Relaxed surfaces of ThLa7Sc8O24 (Pm)

Miller indices refer to the conventional cell with roughly a = 8.1 Å, b = 8.1 Å, c = 8.1 Å, beta = 91.3°. A slab's termination, or an adsorbate's site, needn't be the most stable one. Unless it was free, the lattice is the bulk crystal's, which may come from another functional.

A (10-1) slab (14 La, 48 O, 16 Sc and 2 Th atoms), relaxed in r2SCAN with the first 32 atoms held:
80
Lattice="8.0841 0 0 0 11.3519 0 0 0 26.7144" pbc="T T F"
La 4.042 2.788 11.617
La 4.042 8.441 11.633
O 0 0.566 11.674
O 0 6.226 11.705
Sc 2.029 0.001 11.928
Sc 6.055 0.001 11.928
Sc 2.019 5.685 11.907
Sc 6.065 5.685 11.907
O 4.042 5.112 12.125
O 4.042 10.796 12.092
La 0 2.903 12.188
La 0 8.56 12.205
O 2.43 1.714 13.08
O 5.654 1.714 13.08
O 2.432 7.383 13.067
O 5.652 7.383 13.067
O 1.582 10.192 13.634
O 6.502 10.192 13.634
O 1.546 4.589 13.686
O 6.538 4.589 13.686
La 4.042 0.042 14.535
La 4.042 5.749 14.542
O 0 2.29 14.614
O 0 7.849 14.644
Sc 2.028 2.83 14.81
Sc 6.056 2.83 14.81
Sc 2.019 8.504 14.816
Sc 6.065 8.504 14.816
O 4.042 3.413 15.009
O 4.042 9.033 15.001
La 0 11.307 15.102
Th 0 5.575 15.17
O 1.853 4.742 8.186
O 6.231 4.742 8.186
O 1.794 10.528 8.17
O 6.29 10.528 8.17
La 4.042 5.583 8.748
La 4.042 0.025 8.783
O 0 2.209 8.846
O 0 8.116 8.826
Sc 1.986 8.687 9.026
Sc 6.098 8.687 9.026
Sc 1.929 2.988 9.078
Sc 6.155 2.988 9.078
O 4.042 3.114 9.051
La 0 5.803 9.139
O 4.042 9.15 9.285
Th 0 11.311 9.285
O 2.39 1.147 10.174
O 5.694 1.147 10.174
O 2.45 6.891 10.165
O 5.634 6.891 10.165
O 1.696 3.912 10.843
O 6.388 3.912 10.843
O 1.554 9.682 10.769
O 6.531 9.682 10.769
O 2.373 1.102 15.885
O 5.711 1.102 15.885
O 2.357 6.756 15.893
O 5.727 6.756 15.893
O 1.516 4.074 16.507
O 6.568 4.074 16.507
O 1.615 9.707 16.513
O 6.469 9.707 16.513
O 0 6.272 17.398
La 4.042 8.538 17.522
Sc 2.112 0.166 17.638
Sc 5.972 0.166 17.638
La 4.042 2.927 17.576
O 0 0.321 17.676
Sc 2.076 5.876 17.726
Sc 6.008 5.876 17.726
O 4.042 5.254 17.86
O 4.042 10.844 17.881
La 0 2.756 17.993
La 0 8.539 17.955
O 2.18 1.94 18.533
O 5.904 1.94 18.533
O 2.143 7.663 18.578
O 5.941 7.663 18.578

A (10-1) slab (14 La, 48 O, 16 Sc and 2 Th atoms), relaxed in r2SCAN with the first 32 atoms held:
80
Lattice="8.0841 0 0 0 11.3519 0 0 0 26.7715" pbc="T T F"
La 4.042 0.042 11.674
La 4.042 5.749 11.681
O 0 2.29 11.753
O 0 7.849 11.783
Sc 2.028 2.83 11.949
Sc 6.056 2.83 11.949
Sc 2.019 8.504 11.955
Sc 6.065 8.504 11.955
O 4.042 3.413 12.149
O 4.042 9.033 12.14
La 0 11.307 12.241
Th 0 5.575 12.31
O 2.441 1.155 13.137
O 5.643 1.155 13.137
O 2.387 6.782 13.107
O 5.697 6.782 13.107
O 1.523 4.031 13.634
O 6.561 4.031 13.634
O 1.617 9.654 13.69
O 6.468 9.654 13.69
La 4.042 2.765 14.586
O 0 6.242 14.627
La 4.042 8.464 14.571
O 0 0.55 14.659
Sc 2.019 0.009 14.861
Sc 6.065 0.009 14.861
Sc 2.029 5.678 14.881
Sc 6.055 5.678 14.881
O 4.042 5.12 15.046
La 0 8.58 15.142
O 4.042 10.788 15.079
La 0 2.884 15.159
O 1.896 3.736 8.213
O 6.188 3.736 8.213
O 1.874 9.437 8.196
O 6.21 9.437 8.196
La 4.042 2.887 8.812
La 4.042 8.607 8.811
O 0 0.511 8.873
O 0 6.151 8.854
Sc 1.949 5.518 9.114
Sc 6.135 5.518 9.114
Sc 1.927 11.188 9.132
Sc 6.157 11.188 9.132
La 0 2.818 9.24
La 0 8.457 9.2
O 4.042 10.975 9.182
O 4.042 5.164 9.309
O 2.43 1.661 10.24
O 5.654 1.661 10.24
O 2.438 7.332 10.203
O 5.646 7.332 10.203
O 1.565 4.605 10.897
O 6.519 4.605 10.897
O 1.639 10.233 10.869
O 6.445 10.233 10.869
O 2.366 1.758 15.93
O 5.718 1.758 15.93
O 2.41 7.411 15.949
O 5.674 7.411 15.949
O 1.598 4.47 16.567
O 6.486 4.47 16.567
O 1.524 10.216 16.64
O 6.56 10.216 16.64
O 0 7.874 17.431
La 4.042 5.7 17.575
La 4.042 11.221 17.642
O 0 2.453 17.707
Sc 2.123 2.694 17.679
Sc 5.961 2.694 17.679
Sc 2.037 8.318 17.773
Sc 6.047 8.318 17.773
O 4.042 3.347 17.943
O 4.042 8.94 17.898
Th 0 0.075 17.977
La 0 5.671 18.051
O 2.101 0.891 18.568
O 5.983 0.891 18.568
O 2.145 6.535 18.637
O 5.939 6.535 18.637

A (110) slab (14 La, 48 O, 16 Sc and 2 Th atoms), relaxed in r2SCAN with the first 32 atoms held:
80
Lattice="8.1257 0 0 0.1958 11.4602 0 0 0 26.6544" pbc="T T F"
O 2.138 7.158 11.285
O 2.027 0.847 11.739
La 6.386 4.409 11.748
La 2.224 4.463 11.695
Sc 4.072 1.429 11.872
Sc 8.111 1.422 11.881
O 6.089 2.003 11.868
Sc 4.155 7.162 11.863
Sc 8.23 7.152 11.873
La 1.933 9.897 11.989
La 6.067 9.856 12.031
O 6.185 7.159 12.433
O 3.922 8.96 12.922
O 0.482 5.448 13.049
O 7.897 11.133 12.992
O 3.522 3.047 13.104
O 4.392 0.283 13.596
O 3.648 6.059 13.628
O 0.685 8.329 13.55
O 0.256 2.478 13.67
O 6.089 4.278 14.154
La 2.23 1.511 14.633
La 6.216 1.572 14.572
Sc 4.072 4.271 14.728
Sc 8.111 4.262 14.734
O 6.185 9.44 14.725
Sc 4.155 10.01 14.725
Sc 8.23 10 14.735
O 2.138 10.588 14.732
La 5.897 7.036 14.836
Th 1.897 6.914 14.958
O 2.027 4.401 15.31
O 3.874 0.548 8.147
O 0.486 2.361 8.108
O 4.457 6.121 8.076
O 0.365 8.08 8.171
O 6.322 10.039 8.608
La 6.257 7.354 8.803
La 2.401 7.239 8.866
Sc 0.133 4.077 9.038
Sc 4.323 10.149 8.976
La 5.967 1.333 9.095
O 6.146 3.712 9.084
Sc 4.204 4.446 9.052
O 2.095 4.815 9.12
Sc 8.256 9.846 9.093
Th 1.993 1.219 9.231
O 2.203 10.21 9.446
O 7.921 0.351 10.035
O 3.657 2.59 10.127
O 7.662 5.884 10.237
O 4.573 8.355 10.18
O 4.782 11.285 10.69
O 0.423 3.151 10.786
O 4.399 5.34 10.851
O 7.977 8.948 10.871
O 7.918 6.086 15.749
O 4.301 2.507 15.75
O 3.707 8.209 15.758
O 7.514 0.154 15.877
O 7.703 3.084 16.411
O 4.659 5.525 16.37
O 0.572 8.719 16.366
O 4.354 11.126 16.517
O 1.925 1.345 17.162
O 2.084 6.599 17.405
La 2.172 10.163 17.432
Sc 4.002 1.581 17.505
O 6.165 7.68 17.452
La 6.219 10.08 17.55
Sc 7.948 1.218 17.598
Sc 8.072 6.983 17.562
Sc 4.07 7.339 17.555
La 1.742 4.136 17.731
La 6.011 4.047 17.805
O 5.949 1.443 17.978
O 8.269 10.853 18.444
O 3.779 3.356 18.452
O 7.858 5.287 18.524
O 3.908 9.057 18.464

A (011) slab (14 La, 48 O, 16 Sc and 2 Th atoms), relaxed in r2SCAN with the first 32 atoms held:
80
Lattice="8.1254 0 0 -0.1958 11.4604 0 0 0 26.7327" pbc="T T F"
O 2.046 4.32 11.352
La 2.163 6.971 11.758
Th 6.37 7.017 11.804
Sc 0.013 4.26 11.923
Sc 4.07 4.283 11.931
O 5.997 9.343 11.937
Sc -0.097 10.018 11.93
Sc 3.958 10.001 11.925
O 1.924 10.571 11.897
La 1.85 1.529 12.045
La 5.97 1.581 12.096
O 6.098 4.326 12.493
O 3.833 2.496 13.007
O 0.271 6.07 13.01
O 7.767 0.264 13.06
O 3.436 8.403 13.183
O 0.52 3.042 13.55
O 4.313 11.163 13.649
O 3.602 5.426 13.651
O 0.141 8.959 13.736
O 5.997 7.162 14.129
La 6.102 9.849 14.622
La 2.122 9.902 14.674
O 2.046 0.85 14.839
Sc 0.013 1.421 14.777
Sc 4.07 1.429 14.799
O 6.098 1.991 14.84
Sc -0.097 7.158 14.804
Sc 3.958 7.153 14.787
La 5.799 4.389 14.89
La 1.837 4.464 14.965
O 1.924 7.127 15.357
O 4.302 5.262 8.147
O 0.295 3.347 8.217
O 0.136 9.083 8.184
O 3.926 10.901 8.198
O 6.211 1.547 8.644
La 6.206 4.097 8.848
La 2.269 4.208 8.956
Sc 0.026 7.338 9.042
Sc 4.254 1.22 9.119
Sc 4.105 6.977 9.135
La 5.95 10.03 9.107
Sc 0.04 1.577 9.155
O 1.997 6.631 9.223
La 1.899 10.177 9.205
O 6.037 7.645 9.27
O 2.14 1.332 9.472
O 7.789 11.13 10.135
O 4.455 3.103 10.217
O 3.577 8.801 10.218
O 7.518 5.53 10.328
O 4.72 0.158 10.773
O 7.876 2.499 10.908
O 4.377 6.11 10.944
O 0.228 8.196 10.906
O 7.804 5.35 15.805
O 4.222 8.923 15.83
O 3.672 3.181 15.854
O 7.343 11.308 15.974
O 4.592 5.882 16.446
O 4.311 0.315 16.549
O 0.405 2.612 16.474
O 7.537 8.379 16.454
O 1.824 10.184 17.234
La 2.077 1.273 17.481
Th 6.14 1.304 17.541
O 6.106 3.649 17.51
Sc 3.991 4.058 17.616
Sc 8.016 4.416 17.582
O 2.013 4.749 17.589
Sc 3.891 9.848 17.578
Sc 7.848 10.184 17.695
La 1.652 7.24 17.814
La 5.944 7.366 17.896
O 5.808 10.211 18.069
O 8.084 0.624 18.503
O 3.975 2.254 18.481
O 3.687 8.088 18.514
O 7.738 6.098 18.568

A (001) slab (14 La, 48 O, 16 Sc and 2 Th atoms), relaxed in r2SCAN with the first 34 atoms held:
80
Lattice="8.0841 0 0 0 8.1254 0 0 0 31.891" pbc="T T F"
La 4.042 5.97 12.121
O 4.042 3.833 13.412
O 1.582 2.046 13.538
O 6.502 2.046 13.538
O 0 7.563 13.672
Sc 2.029 0.013 13.899
Sc 6.055 0.013 13.899
Sc 2.019 4.07 13.92
Sc 6.065 4.07 13.92
O 4.042 0.52 14.182
O 2.387 6.098 14.347
O 5.697 6.098 14.347
O 0 4.405 14.509
La 0 2.163 15.704
Th 0 6.37 15.769
O 1.523 0.271 15.948
O 6.561 0.271 15.948
O 2.432 3.602 15.943
O 5.652 3.602 15.943
La 4.042 5.799 16.082
La 4.042 1.837 16.189
O 4.042 7.765 17.428
O 1.546 5.997 17.511
O 6.538 5.997 17.511
O 0 3.436 17.723
Sc 2.019 3.958 17.969
Sc 6.065 3.958 17.969
Sc 2.028 8.029 17.984
Sc 6.056 8.029 17.984
O 4.042 4.514 18.227
O 2.441 1.924 18.353
O 5.643 1.924 18.353
O 0 0.141 18.508
La 0 6.102 19.763
O 2.655 4.002 7.911
O 5.429 4.002 7.911
La 4.042 2.295 8.052
La 4.042 5.887 8.153
O 4.042 0.056 9.085
O 2.061 6.207 9.64
O 6.023 6.207 9.64
Sc 1.985 4.145 9.815
Sc 6.099 4.145 9.815
Sc 2.066 0.038 9.968
Sc 6.018 0.038 9.968
O 0 3.947 10.001
O 2.32 2.082 10.187
O 5.764 2.082 10.187
O 0 0.185 10.353
O 4.042 4.328 10.379
La 0 2.249 11.648
La 0 6.118 11.552
La 4.042 2.018 11.928
O 2.504 7.886 11.899
O 5.58 7.886 11.899
O 1.692 4.538 11.982
O 6.392 4.538 11.982
La 0 2.018 19.909
O 2.322 7.492 19.918
O 5.762 7.492 19.918
O 1.57 4.209 20.004
O 6.514 4.209 20.004
La 4.042 1.753 20.196
La 4.042 5.936 20.253
O 4.042 3.786 21.512
O 0 7.665 21.58
O 1.69 1.875 21.709
O 6.395 1.875 21.709
O 4.042 0.049 21.854
Sc 2.002 3.911 21.954
Sc 6.082 3.911 21.954
Sc 2.072 7.957 22.051
Sc 6.012 7.957 22.051
O 1.93 5.876 22.319
O 6.154 5.876 22.319
O 0 3.955 22.758
Th 0 6.198 23.653
La 0 1.702 23.844
O 1.348 8.023 23.962
O 6.737 8.023 23.962

A (10-2) slab (21 La, 72 O, 24 Sc and 3 Th atoms), relaxed in r2SCAN with the first 47 atoms held:
120
Lattice="8.0841 0 0 0 17.9931 0 0 0 27.12" pbc="T T F"
La 0 8.005 11.527
La 0 16.918 11.488
O 1.546 3.768 11.645
O 6.538 3.768 11.645
O 0 1.292 11.781
O 2.432 6.612 11.963
O 5.652 6.612 11.963
Sc 2.028 1.741 12.141
Sc 6.056 1.741 12.141
O 4.042 10.157 12.143
O 0 11.354 12.109
Sc 2.029 10.738 12.168
Sc 6.055 10.738 12.168
O 1.617 14.885 12.326
O 6.468 14.885 12.326
O 4.042 2.228 12.518
O 2.441 17.765 12.724
O 5.643 17.765 12.724
La 4.042 4.59 12.831
La 4.042 13.475 12.774
Th 0 4.221 13.369
O 1.582 9.087 13.407
O 6.502 9.087 13.407
La 0 13.4 13.352
O 0 6.544 13.605
O 2.43 11.986 13.812
O 5.654 11.986 13.812
Sc 2.019 7.108 13.98
Sc 6.065 7.108 13.98
O 4.042 15.51 14.006
Sc 2.019 16.123 13.985
Sc 6.065 16.123 13.985
O 0 16.7 13.969
O 1.523 2.332 14.124
O 6.561 2.332 14.124
O 4.042 7.549 14.326
O 2.387 5.106 14.514
O 5.697 5.106 14.514
La 4.042 0.826 14.616
La 4.042 9.934 14.648
La 0 0.755 15.196
La 0 9.668 15.157
O 1.546 14.511 15.314
O 6.538 14.511 15.314
O 0 12.035 15.45
O 2.432 17.355 15.632
O 5.652 17.355 15.632
O 0 8.531 7.955
La 0 6.239 8.084
O 4.042 0.271 8.268
O 1.751 11.065 8.332
O 6.333 11.065 8.332
O 0 0.56 8.459
Sc 1.929 9.046 8.569
Sc 6.155 9.046 8.569
Sc 1.988 17.983 8.63
Sc 6.096 17.983 8.63
O 1.734 4.044 8.731
O 6.35 4.044 8.731
O 4.042 9.293 8.786
La 4.042 2.829 9.052
O 2.076 7.043 9.071
O 6.008 7.043 9.071
La 4.042 11.67 9.117
Th 0 11.622 9.609
La 0 2.728 9.667
O 1.837 16.494 9.9
O 6.247 16.494 9.9
O 0 13.888 9.991
O 2.353 1.34 10.083
O 5.732 1.34 10.083
Sc 2.052 5.347 10.285
Sc 6.032 5.347 10.285
Sc 2.019 14.438 10.329
Sc 6.065 14.438 10.329
O 4.042 4.752 10.389
O 0 5.806 10.365
O 1.559 9.508 10.52
O 6.525 9.508 10.52
O 2.42 12.424 10.834
O 5.664 12.424 10.834
O 4.042 14.866 10.801
La 4.042 8.043 10.932
La 4.042 17.174 11.016
O 4.042 2.96 15.662
O 0 4.082 15.728
Sc 2.018 3.492 15.865
Sc 6.066 3.492 15.865
Sc 1.999 12.529 15.874
Sc 6.085 12.529 15.874
O 1.577 7.575 16.053
O 6.507 7.575 16.053
O 2.425 10.489 16.297
O 5.659 10.489 16.297
O 4.042 12.965 16.337
La 4.042 6.208 16.531
La 4.042 15.33 16.654
La 0 6.08 16.933
O 1.928 1.817 17.049
O 6.156 1.817 17.049
Th 0 14.949 17.186
O 0 17.5 17.261
O 2.471 4.702 17.405
O 5.613 4.702 17.405
O 4.042 8.368 17.593
O 0 9.443 17.567
Sc 2.067 17.803 17.575
Sc 6.017 17.803 17.575
Sc 2.091 9.014 17.672
Sc 5.993 9.014 17.672
O 1.402 13.03 17.767
O 6.682 13.03 17.767
O 2.104 15.829 17.935
O 5.98 15.829 17.935
La 4.042 2.655 18.036
O 4.042 0.31 18.121
La 4.042 11.55 18.359
La 0 11.441 18.783
O 2.232 10.427 19.083
O 5.852 10.427 19.083

A (101) slab (14 La, 48 O, 16 Sc and 2 Th atoms), relaxed in r2SCAN with the first 32 atoms held:
80
Lattice="8.0841 0 0 0 11.6289 0 0 0 26.4401" pbc="T T F"
O 4.042 3.102 11.238
O 4.042 8.908 11.294
La 0 0.28 11.748
Sc 2.028 2.902 11.821
Sc 6.056 2.902 11.821
La 0 6.112 11.767
Sc 2.019 8.722 11.823
Sc 6.065 8.722 11.823
La 4.042 5.54 11.887
La 4.042 11.338 11.863
O 0 2.707 12.362
O 0 8.55 12.478
O 2.43 1.172 12.937
O 5.654 1.172 12.937
O 2.432 6.974 12.944
O 5.652 6.974 12.944
O 2.441 4.09 13.496
O 5.643 4.09 13.496
O 2.387 9.875 13.545
O 5.697 9.875 13.545
O 0 5.612 14.102
O 0 11.395 14.086
Sc 2.029 0.02 14.65
Sc 6.055 0.02 14.65
La 4.042 2.627 14.609
Sc 2.019 5.814 14.643
Sc 6.065 5.814 14.643
La 4.042 8.449 14.578
La 0 3.194 14.697
Th 0 9.077 14.753
O 4.042 0.184 15.207
O 4.042 6.032 15.215
O 2.06 3.819 8.141
O 6.024 3.819 8.141
O 2.197 9.679 8.171
O 5.887 9.679 8.171
O 0 5.644 8.652
La 0 8.806 8.68
O 0 11.335 8.75
La 4.042 2.852 8.928
La 4.042 8.587 8.878
Sc 2.014 5.704 9
Sc 6.07 5.704 9
Th 0 3.261 9.075
Sc 1.986 11.45 9.084
Sc 6.098 11.45 9.084
O 4.042 0.373 9.241
O 4.042 5.761 9.489
O 1.547 1.76 10.089
O 6.537 1.76 10.089
O 1.608 7.523 10.13
O 6.476 7.523 10.13
O 1.562 4.623 10.719
O 6.522 4.623 10.719
O 1.806 10.585 10.87
O 6.278 10.585 10.87
O 1.732 1.836 15.63
O 6.352 1.836 15.63
O 1.622 7.642 15.625
O 6.462 7.642 15.625
O 1.702 4.569 16.308
O 6.382 4.569 16.308
O 1.55 10.359 16.255
O 6.534 10.359 16.255
O 4.042 8.84 17.084
O 4.042 3.044 17.309
Sc 1.935 2.635 17.427
Sc 6.149 2.635 17.427
La 4.042 5.548 17.489
Sc 1.982 8.429 17.453
Sc 6.102 8.429 17.453
La 4.042 11.418 17.566
La 0 5.605 17.701
O 0 8.803 17.938
La 0 11.274 17.878
O 0 3.154 17.991
O 2.089 0.818 18.269
O 5.995 0.818 18.269
O 2.128 6.624 18.28
O 5.956 6.624 18.28
